Relaxed crystal structures

KPdPS4 (P42/mnm), relaxed in r2SCAN+rVV10:
{"group": "P4_2/mnm", "cell": {"a": 8.573, "c": 10.385}, "sites": [["K", "4d", 0, 0.5, 0.25], ["Pd", "2a", 0, 0, 0], ["Pd", "2b", 0, 0, 0.5], ["P", "4f", 0.2492, 0.2492, 0], ["S", "8i", 0.2288, 0.4874, 0], ["S", "8j", 0.1426, 0.1426, 0.1522]]}

CoPS (Pca21), relaxed in r2SCAN+rVV10:
{"group": "Pca2_1", "cell": {"a": 5.386, "b": 5.407, "c": 5.375}, "sites": [["Co", "4a", 1.0041, 0.2468, 0], ["P", "4a", 0.6155, 0.8695, 0.6168], ["S", "4a", 0.3855, 0.637, 0.3878]]}

Ag2CuPS4 (Pmn21), relaxed in r2SCAN+rVV10:
{"group": "Pmn2_1", "cell": {"a": 7.141, "b": 6.915, "c": 6.326}, "sites": [["Ag", "4b", 0.2241, 0.3184, 0.995], ["Cu", "2a", 0, 0.1454, 0.457], ["P", "2a", 0, 0.8253, -0.0232], ["S", "2a", 0, 0.8492, 0.3001], ["S", "2a", 0, 0.086, 0.8206], ["S", "4b", 0.2611, 0.3282, 0.3881]]}

TiP2S6 (R3), relaxed in r2SCAN+rVV10:
{"group": "R3", "cell": {"a": 6.004, "c": 19.083}, "sites": [["Ti", "3a", 0, 0, 0.3345], ["P", "3a", 0, 0, 0.0581], ["P", "3a", 0, 0, 0.9448], ["S", "9b", 0.3063, 0.9613, 0.085], ["S", "9b", 0.3071, 0.3438, 0.9177]]}

Cu3PSeS3 (Pmn21), relaxed in HSE06:
{"group": "Pmn2_1", "cell": {"a": 7.378, "b": 6.406, "c": 6.204}, "sites": [["Cu", "4b", 0.2327, 0.3292, 0.013], ["Cu", "2a", 0, 0.1626, 0.4997], ["P", "2a", 0, 0.8254, 0.986], ["Se", "2a", 0, 0.8166, 0.3434], ["S", "2a", 0, 0.1287, 0.873], ["S", "4b", 0.269, 0.3319, 0.381]]}

Cu3PSeS3 (Pc), relaxed in r2SCAN+rVV10:
{"group": "Pn", "cell": {"a": 7.332, "b": 6.339, "c": 6.086, "beta": 90.33}, "sites": [["Cu", "2a", 0.247, 0.301, 0.01], ["Cu", "2a", 0.7532, 0.3304, 0.9838], ["Cu", "2a", 0.0084, 0.1426, 0.5023], ["P", "2a", 0.9937, 0.8296, -0.004], ["Se", "2a", 0.2433, 0.6594, 0.8746], ["S", "2a", 0.7597, 0.6757, 0.8783], ["S", "2a", 0.9998, 0.8202, 0.3392], ["S", "2a", 0.9976, 0.1369, 0.8739]]}

Cu3PSeS3 (P21), relaxed in r2SCAN+rVV10:
{"group": "P2_1", "cell": {"a": 7.339, "b": 6.085, "c": 6.335, "beta": 90.34}, "sites": [["Cu", "2a", 0.9949, 0.985, 0.3028], ["Cu", "2a", 0.5012, 0.0106, 0.3271], ["Cu", "2a", 0.7356, 0.5033, 0.1435], ["P", "2a", 0.7426, 0.9971, 0.8289], ["Se", "2a", 0.9947, 0.8725, 0.6672], ["S", "2a", 0.5113, 0.8821, 0.667], ["S", "2a", 0.7454, 0.3403, 0.8208], ["S", "2a", 0.7397, 0.875, 0.1363]]}
